Relaxed structures from a DFT study of Al(CH3)2F adsorbed on W(110)

They can include metastable forms and reference structures, such as a clean host or a free molecule. Learned potentials proposed many of the starting structures, and made any amorphous part.

A slab (AlC2FH6W64), relaxed in rev-vdW-DF2 with the first 32 atoms held:
74
Lattice="10.9878 0 0 -3.6626 10.3594 0 0 0 25" pbc="T T F"
W 0 0 6
W 2.747 0 6
W 5.494 0 6
W 8.241 0 6
W -0.916 2.59 6
W 1.831 2.59 6
W 4.578 2.59 6
W 7.325 2.59 6
W -1.831 5.18 6
W 0.916 5.18 6
W 3.663 5.18 6
W 6.41 5.18 6
W -2.747 7.769 6
W 0 7.769 6
W 2.747 7.769 6
W 5.494 7.769 6
W 0.916 1.295 8.243
W 3.663 1.295 8.243
W 6.41 1.295 8.243
W 9.156 1.295 8.243
W 0 3.885 8.243
W 2.747 3.885 8.243
W 5.494 3.885 8.243
W 8.241 3.885 8.243
W -0.916 6.475 8.243
W 1.831 6.475 8.243
W 4.578 6.475 8.243
W 7.325 6.475 8.243
W -1.831 9.064 8.243
W 0.916 9.064 8.243
W 3.663 9.064 8.243
W 6.41 9.064 8.243
W 2.747 -0.001 10.48
W 8.234 0.003 10.504
W 10.975 0.01 10.497
W 1.836 2.59 10.488
W 4.579 2.59 10.48
W 7.343 2.59 10.487
W 10.071 2.591 10.488
W -1.832 5.185 10.487
W 0.916 5.179 10.492
W 3.665 5.178 10.49
W 6.41 5.18 10.483
W -2.748 7.77 10.481
W -0.002 7.767 10.487
W 2.748 7.767 10.488
W 5.483 7.776 10.496
W 1.835 10.345 10.481
W 0.947 1.302 12.631
W 6.411 1.307 12.631
W 0.006 3.89 12.645
W 4.575 6.452 12.645
W 6.433 9.049 12.624
W 0.909 9.065 12.639
W 3.678 1.295 12.654
W 2.751 3.883 12.659
W 5.496 3.879 12.655
W 8.242 3.89 12.653
W -0.923 6.476 12.654
W 1.826 6.462 12.651
W 7.323 6.469 12.656
W -1.828 9.063 12.651
W 9.149 1.305 12.814
W 3.659 9.046 12.754
H 10.461 1.414 14.756
F 3.893 9.112 14.932
Al 7.559 0.56 15.007
C 9.519 1.129 15.275
H 9.802 0.234 15.858
H 9.333 1.976 15.957
H 5.465 0.75 16.485
C 6.491 1.14 16.548
H 6.434 2.237 16.601
H 6.941 0.771 17.484

A slab (AlC2FH6W64), relaxed in rev-vdW-DF2 with the first 32 atoms held:
74
Lattice="10.9878 0 0 -3.6626 10.3594 0 0 0 25" pbc="T T F"
W 0 0 6
W 2.747 0 6
W 5.494 0 6
W 8.241 0 6
W -0.916 2.59 6
W 1.831 2.59 6
W 4.578 2.59 6
W 7.325 2.59 6
W -1.831 5.18 6
W 0.916 5.18 6
W 3.663 5.18 6
W 6.41 5.18 6
W -2.747 7.769 6
W 0 7.769 6
W 2.747 7.769 6
W 5.494 7.769 6
W 0.916 1.295 8.243
W 3.663 1.295 8.243
W 6.41 1.295 8.243
W 9.156 1.295 8.243
W 0 3.885 8.243
W 2.747 3.885 8.243
W 5.494 3.885 8.243
W 8.241 3.885 8.243
W -0.916 6.475 8.243
W 1.831 6.475 8.243
W 4.578 6.475 8.243
W 7.325 6.475 8.243
W -1.831 9.064 8.243
W 0.916 9.064 8.243
W 3.663 9.064 8.243
W 6.41 9.064 8.243
W 8.234 0.004 10.49
W 10.971 0.003 10.496
W -0.916 2.599 10.482
W 1.838 2.588 10.473
W 4.593 2.582 10.489
W 7.333 2.58 10.508
W 0.918 5.177 10.487
W 3.668 5.175 10.484
W 6.42 5.175 10.496
W 9.149 5.192 10.487
W -0.004 7.772 10.492
W 2.738 7.752 10.462
W 5.497 7.766 10.486
W 8.23 7.777 10.494
W -0.919 10.357 10.486
W 1.827 10.356 10.492
W 0.939 1.305 12.645
W 3.645 1.288 12.643
W 0.048 3.909 12.605
W 1.845 6.492 12.647
W 3.638 8.998 12.615
W 6.347 1.284 12.743
W 9.197 1.367 12.728
W 2.766 3.883 12.652
W 5.496 3.889 12.653
W 8.232 3.905 12.711
W -0.916 6.488 12.655
W 4.597 6.468 12.662
W 7.33 6.483 12.663
W -1.845 9.068 12.661
W 0.901 9.053 12.663
W 6.388 9.092 12.695
C 8.94 2.649 14.654
H 8.807 3.802 14.655
Al 7.963 0.013 14.841
F 6.487 1.087 14.926
H 9.931 2.596 15.136
H 8.177 2.378 15.4
H 5.816 9.393 16.66
C 4.873 9.959 16.664
H 4.111 9.346 17.17
H 8.681 0.514 17.26

A slab (AlC2FH6W64), relaxed in rev-vdW-DF2 with the first 32 atoms held:
74
Lattice="10.9878 0 0 -3.6626 10.3594 0 0 0 25" pbc="T T F"
W 0 0 6
W 2.747 0 6
W 5.494 0 6
W 8.241 0 6
W -0.916 2.59 6
W 1.831 2.59 6
W 4.578 2.59 6
W 7.325 2.59 6
W -1.831 5.18 6
W 0.916 5.18 6
W 3.663 5.18 6
W 6.41 5.18 6
W -2.747 7.769 6
W 0 7.769 6
W 2.747 7.769 6
W 5.494 7.769 6
W 0.916 1.295 8.243
W 3.663 1.295 8.243
W 6.41 1.295 8.243
W 9.156 1.295 8.243
W 0 3.885 8.243
W 2.747 3.885 8.243
W 5.494 3.885 8.243
W 8.241 3.885 8.243
W -0.916 6.475 8.243
W 1.831 6.475 8.243
W 4.578 6.475 8.243
W 7.325 6.475 8.243
W -1.831 9.064 8.243
W 0.916 9.064 8.243
W 3.663 9.064 8.243
W 6.41 9.064 8.243
W -0.002 0.003 10.495
W 2.753 0.01 10.466
W 5.502 0 10.487
W 8.252 0 10.491
W -0.916 2.592 10.495
W 1.829 2.593 10.493
W 4.579 2.591 10.485
W 7.327 2.587 10.483
W -1.83 5.18 10.488
W 0.902 5.182 10.491
W 3.654 5.184 10.495
W 6.404 5.168 10.464
W 0.002 7.764 10.491
W 2.746 7.769 10.496
W 5.487 7.775 10.501
W 8.228 7.776 10.487
W 3.651 1.289 12.646
W 9.147 1.301 12.648
W 5.497 3.891 12.641
W 7.302 6.427 12.63
W -1.809 9.102 12.638
W 0.906 1.315 12.664
W 6.402 1.275 12.656
W 0.011 3.908 12.662
W 2.756 3.877 12.657
W 8.247 3.884 12.655
W 4.6 6.446 12.674
W -0.911 6.5 12.69
W 1.82 6.497 12.702
W 0.873 9.09 12.655
W 3.62 9.053 12.681
W 6.399 9.081 12.754
C 3.394 7.348 14.378
H 2.439 6.95 14.827
Al 7.966 7.942 14.848
H 3.464 8.403 14.785
H 4.213 6.792 14.912
F 6.459 8.948 14.971
H -1.496 6.94 16.653
C -2.406 7.556 16.664
H 7.803 7.015 17.224
H -2.189 8.491 17.203

A slab (AlC2FH6W64), relaxed in rev-vdW-DF2 with the first 32 atoms held:
74
Lattice="10.9878 0 0 -3.6626 10.3594 0 0 0 25" pbc="T T F"
W 0 0 6
W 2.747 0 6
W 5.494 0 6
W 8.241 0 6
W -0.916 2.59 6
W 1.831 2.59 6
W 4.578 2.59 6
W 7.325 2.59 6
W -1.831 5.18 6
W 0.916 5.18 6
W 3.663 5.18 6
W 6.41 5.18 6
W -2.747 7.769 6
W 0 7.769 6
W 2.747 7.769 6
W 5.494 7.769 6
W 0.916 1.295 8.243
W 3.663 1.295 8.243
W 6.41 1.295 8.243
W 9.156 1.295 8.243
W 0 3.885 8.243
W 2.747 3.885 8.243
W 5.494 3.885 8.243
W 8.241 3.885 8.243
W -0.916 6.475 8.243
W 1.831 6.475 8.243
W 4.578 6.475 8.243
W 7.325 6.475 8.243
W -1.831 9.064 8.243
W 0.916 9.064 8.243
W 3.663 9.064 8.243
W 6.41 9.064 8.243
W 0 0 10.48
W 2.761 0.001 10.481
W 5.496 0 10.488
W -0.914 2.585 10.488
W 1.832 2.59 10.48
W 4.579 2.593 10.487
W 7.326 2.59 10.492
W 0.902 5.189 10.497
W 3.661 5.181 10.481
W 6.405 5.179 10.487
W 9.155 5.181 10.488
W -2.741 7.753 10.487
W -0.005 7.775 10.504
W 2.737 7.778 10.496
W 5.494 7.769 10.483
W 4.581 10.358 10.491
W 3.659 1.301 12.639
W 0.004 3.853 12.631
W 8.238 3.878 12.644
W 1.853 6.457 12.624
W -1.843 9.059 12.632
W 3.683 9.075 12.645
W 0.92 1.28 12.654
W 6.419 1.304 12.651
W 9.159 1.292 12.659
W 2.749 3.882 12.651
W 5.49 3.891 12.654
W 4.583 6.478 12.656
W 7.32 6.472 12.653
W 6.416 9.064 12.655
W -0.928 6.477 12.813
W 0.931 9.074 12.755
H -0.598 5.202 14.755
F 0.944 8.832 14.934
Al -0.758 8.223 15.007
C -0.636 6.186 15.273
H 0.304 6.215 15.852
H -1.494 6.082 15.959
H -1.667 10.123 16.482
H -2.706 8.685 16.623
C -1.662 9.026 16.553
H -1.144 8.745 17.485

A slab (AlC2FH6W64), relaxed in rev-vdW-DF2 with the first 32 atoms held:
74
Lattice="10.9878 0 0 -3.6626 10.3594 0 0 0 25" pbc="T T F"
W 0 0 6
W 2.747 0 6
W 5.494 0 6
W 8.241 0 6
W -0.916 2.59 6
W 1.831 2.59 6
W 4.578 2.59 6
W 7.325 2.59 6
W -1.831 5.18 6
W 0.916 5.18 6
W 3.663 5.18 6
W 6.41 5.18 6
W -2.747 7.769 6
W 0 7.769 6
W 2.747 7.769 6
W 5.494 7.769 6
W 0.916 1.295 8.243
W 3.663 1.295 8.243
W 6.41 1.295 8.243
W 9.156 1.295 8.243
W 0 3.885 8.243
W 2.747 3.885 8.243
W 5.494 3.885 8.243
W 8.241 3.885 8.243
W -0.916 6.475 8.243
W 1.831 6.475 8.243
W 4.578 6.475 8.243
W 7.325 6.475 8.243
W -1.831 9.064 8.243
W 0.916 9.064 8.243
W 3.663 9.064 8.243
W 6.41 9.064 8.243
W 2.73 0.011 10.493
W 10.976 0.013 10.505
W -0.903 2.572 10.506
W 1.83 2.598 10.49
W 4.58 2.591 10.484
W 7.339 2.582 10.493
W -1.83 5.18 10.486
W 0.92 5.195 10.467
W 3.665 5.178 10.491
W 6.411 5.176 10.489
W -2.746 7.768 10.485
W 0 7.773 10.483
W 2.75 7.773 10.491
W 5.495 7.767 10.488
W 1.828 10.357 10.48
W 4.574 10.357 10.483
W 3.683 1.305 12.632
W 6.393 1.285 12.637
W 0.02 3.92 12.643
W 8.248 3.909 12.647
W -1.834 9.036 12.632
W 3.648 9.049 12.644
W 6.397 9.035 12.632
W 9.124 1.267 12.741
W 2.763 3.892 12.658
W 5.502 3.886 12.66
W -0.918 6.472 12.659
W 1.818 6.465 12.651
W 4.575 6.468 12.663
W 7.322 6.468 12.658
W 0.907 9.063 12.652
W 0.94 1.314 12.803
H 1.821 0.419 14.682
F 9.133 1.401 14.913
Al -0.395 2.47 14.971
C 1.08 1.053 15.236
H 0.492 0.327 15.821
H 1.718 1.658 15.903
C -0.486 3.678 16.514
H -1.379 4.319 16.458
H 0.397 4.331 16.559
H -0.536 3.093 17.447

A slab (AlC2FH6W64), relaxed in rev-vdW-DF2 with the first 32 atoms held:
74
Lattice="10.9878 0 0 -3.6626 10.3594 0 0 0 25" pbc="T T F"
W 0 0 6
W 2.747 0 6
W 5.494 0 6
W 8.241 0 6
W -0.916 2.59 6
W 1.831 2.59 6
W 4.578 2.59 6
W 7.325 2.59 6
W -1.831 5.18 6
W 0.916 5.18 6
W 3.663 5.18 6
W 6.41 5.18 6
W -2.747 7.769 6
W 0 7.769 6
W 2.747 7.769 6
W 5.494 7.769 6
W 0.916 1.295 8.243
W 3.663 1.295 8.243
W 6.41 1.295 8.243
W 9.156 1.295 8.243
W 0 3.885 8.243
W 2.747 3.885 8.243
W 5.494 3.885 8.243
W 8.241 3.885 8.243
W -0.916 6.475 8.243
W 1.831 6.475 8.243
W 4.578 6.475 8.243
W 7.325 6.475 8.243
W -1.831 9.064 8.243
W 0.916 9.064 8.243
W 3.663 9.064 8.243
W 6.41 9.064 8.243
W 2.739 0.002 10.494
W 5.484 0.006 10.483
W 8.232 0.001 10.48
W -0.903 2.584 10.499
W 1.831 2.59 10.485
W 4.566 2.595 10.499
W 7.325 2.59 10.485
W -1.821 5.174 10.483
W 0.923 5.178 10.494
W 3.661 5.193 10.484
W 6.418 5.178 10.48
W -2.738 7.758 10.485
W 0 7.769 10.498
W 2.738 7.781 10.485
W 5.494 7.769 10.486
W 7.327 10.346 10.484
W 4.613 6.492 12.614
W 6.375 9.047 12.614
W 0.87 1.213 12.73
W 6.412 1.304 12.66
W 9.128 1.276 12.656
W 3.704 1.35 12.669
W -0.041 3.829 12.669
W 5.523 3.904 12.656
W 8.239 3.875 12.66
W 2.792 3.967 12.73
W -0.922 6.452 12.655
W 1.807 6.477 12.712
W 7.342 6.459 12.652
W -1.807 9.062 12.712
W 0.922 9.087 12.655
W 3.646 9.08 12.651
Al 1.835 2.587 14.705
C 2.335 5.184 14.694
H 2.192 6.339 14.683
H -2.192 9.199 14.683
C -2.336 10.354 14.696
H 0.389 0.038 15.272
H 3.274 5.139 15.268
H 2.154 0.27 15.373
H 1.508 4.908 15.373
F 1.834 2.587 16.374
